Relaxed structures from a DFT study of WF adsorbed on W(110)

They can include metastable forms and reference structures, such as a clean host or a free molecule. Learned potentials proposed many of the starting structures, and made any amorphous part.

A slab (FW65), relaxed in rev-vdW-DF2 with the first 32 atoms held:
66
Lattice="10.9878 0 0 -3.6626 10.3594 0 0 0 22.5" pbc="T T F"
W 0 0 6
W 2.747 0 6
W 5.494 0 6
W 8.241 0 6
W -0.916 2.59 6
W 1.831 2.59 6
W 4.578 2.59 6
W 7.325 2.59 6
W -1.831 5.18 6
W 0.916 5.18 6
W 3.663 5.18 6
W 6.41 5.18 6
W -2.747 7.769 6
W 0 7.769 6
W 2.747 7.769 6
W 5.494 7.769 6
W 0.916 1.295 8.243
W 3.663 1.295 8.243
W 6.41 1.295 8.243
W 9.156 1.295 8.243
W 0 3.885 8.243
W 2.747 3.885 8.243
W 5.494 3.885 8.243
W 8.241 3.885 8.243
W -0.916 6.475 8.243
W 1.831 6.475 8.243
W 4.578 6.475 8.243
W 7.325 6.475 8.243
W -1.831 9.064 8.243
W 0.916 9.064 8.243
W 3.663 9.064 8.243
W 6.41 9.064 8.243
W 2.73 0.012 10.499
W 5.48 0.003 10.491
W -0.916 2.59 10.476
W 1.835 2.598 10.491
W 4.578 2.59 10.491
W 7.322 2.581 10.491
W -1.824 5.186 10.491
W 0.936 5.208 10.457
W 3.676 5.176 10.491
W 6.426 5.168 10.499
W -2.747 7.769 10.491
W -0.008 7.781 10.491
W 2.747 7.769 10.493
W 5.502 7.758 10.491
W 4.558 10.331 10.457
W 7.318 10.353 10.491
W 9.112 1.232 12.647
W 0.044 3.948 12.647
W 1.835 6.479 12.633
W 3.659 9.06 12.633
W 3.64 1.295 12.666
W 6.372 1.301 12.661
W 2.784 3.879 12.661
W 5.517 3.885 12.666
W -0.934 6.508 12.661
W 4.586 6.469 12.657
W 7.333 6.453 12.666
W 6.428 9.031 12.661
W -1.839 9.086 12.666
W 0.908 9.07 12.657
W 0.856 1.337 12.769
W 8.3 3.843 12.769
W -0.913 2.588 14.535
F -0.909 2.585 16.428

A slab (FW65), relaxed in rev-vdW-DF2 with the first 32 atoms held:
66
Lattice="10.9878 0 0 -3.6626 10.3594 0 0 0 22.5" pbc="T T F"
W 0 0 6
W 2.747 0 6
W 5.494 0 6
W 8.241 0 6
W -0.916 2.59 6
W 1.831 2.59 6
W 4.578 2.59 6
W 7.325 2.59 6
W -1.831 5.18 6
W 0.916 5.18 6
W 3.663 5.18 6
W 6.41 5.18 6
W -2.747 7.769 6
W 0 7.769 6
W 2.747 7.769 6
W 5.494 7.769 6
W 0.916 1.295 8.243
W 3.663 1.295 8.243
W 6.41 1.295 8.243
W 9.156 1.295 8.243
W 0 3.885 8.243
W 2.747 3.885 8.243
W 5.494 3.885 8.243
W 8.241 3.885 8.243
W -0.916 6.475 8.243
W 1.831 6.475 8.243
W 4.578 6.475 8.243
W 7.325 6.475 8.243
W -1.831 9.064 8.243
W 0.916 9.064 8.243
W 3.663 9.064 8.243
W 6.41 9.064 8.243
W 8.224 0.012 10.499
W 10.974 0.003 10.491
W -0.916 2.59 10.49
W 1.828 2.582 10.491
W 4.579 2.59 10.476
W 7.329 2.598 10.491
W -1.818 5.176 10.491
W 0.932 5.168 10.499
W 3.67 5.186 10.491
W 6.429 5.208 10.457
W -2.747 7.769 10.493
W 0.008 7.758 10.491
W 2.747 7.769 10.491
W 5.486 7.781 10.491
W -0.936 10.331 10.457
W 1.824 10.353 10.491
W 3.618 1.232 12.647
W 5.538 3.947 12.647
W 7.328 6.479 12.633
W -1.835 9.059 12.633
W 0.878 1.301 12.661
W 9.134 1.295 12.666
W 0.023 3.885 12.666
W 8.278 3.878 12.661
W -0.908 6.47 12.657
W 1.839 6.453 12.666
W 4.56 6.508 12.661
W 0.934 9.031 12.661
W 3.655 9.086 12.666
W 6.402 9.07 12.657
W 6.35 1.337 12.768
W 2.806 3.843 12.768
W 4.578 2.59 14.535
F 4.577 2.59 16.428

A slab (FW65), relaxed in rev-vdW-DF2 with the first 32 atoms held:
66
Lattice="10.9878 0 0 -3.6626 10.3594 0 0 0 22.5" pbc="T T F"
W 0 0 6
W 2.747 0 6
W 5.494 0 6
W 8.241 0 6
W -0.916 2.59 6
W 1.831 2.59 6
W 4.578 2.59 6
W 7.325 2.59 6
W -1.831 5.18 6
W 0.916 5.18 6
W 3.663 5.18 6
W 6.41 5.18 6
W -2.747 7.769 6
W 0 7.769 6
W 2.747 7.769 6
W 5.494 7.769 6
W 0.916 1.295 8.243
W 3.663 1.295 8.243
W 6.41 1.295 8.243
W 9.156 1.295 8.243
W 0 3.885 8.243
W 2.747 3.885 8.243
W 5.494 3.885 8.243
W 8.241 3.885 8.243
W -0.916 6.475 8.243
W 1.831 6.475 8.243
W 4.578 6.475 8.243
W 7.325 6.475 8.243
W -1.831 9.064 8.243
W 0.916 9.064 8.243
W 3.663 9.064 8.243
W 6.41 9.064 8.243
W 2.747 0 10.477
W 5.497 0.009 10.491
W 8.241 0 10.49
W -0.899 2.578 10.499
W 1.838 2.596 10.491
W 4.598 2.618 10.457
W 7.338 2.587 10.491
W -1.824 5.168 10.491
W 0.916 5.18 10.49
W 3.655 5.191 10.491
W 6.41 5.18 10.493
W 8.221 7.741 10.457
W -0.007 7.763 10.491
W 2.731 7.781 10.499
W 5.48 7.773 10.491
W 7.322 10.351 10.491
W 3.708 1.358 12.647
W 5.498 3.89 12.633
W 7.322 6.469 12.633
W -1.876 9 12.647
W 6.448 1.288 12.661
W 9.18 1.295 12.666
W 0.008 3.862 12.666
W 2.728 3.918 12.661
W 8.249 3.879 12.658
W -0.896 6.441 12.661
W 1.824 6.496 12.666
W 4.571 6.48 12.657
W 3.64 9.064 12.666
W 6.372 9.071 12.661
W 0.977 1.252 12.77
W 0.857 9.106 12.768
W 2.748 -0.001 14.533
F 2.743 0.003 16.426
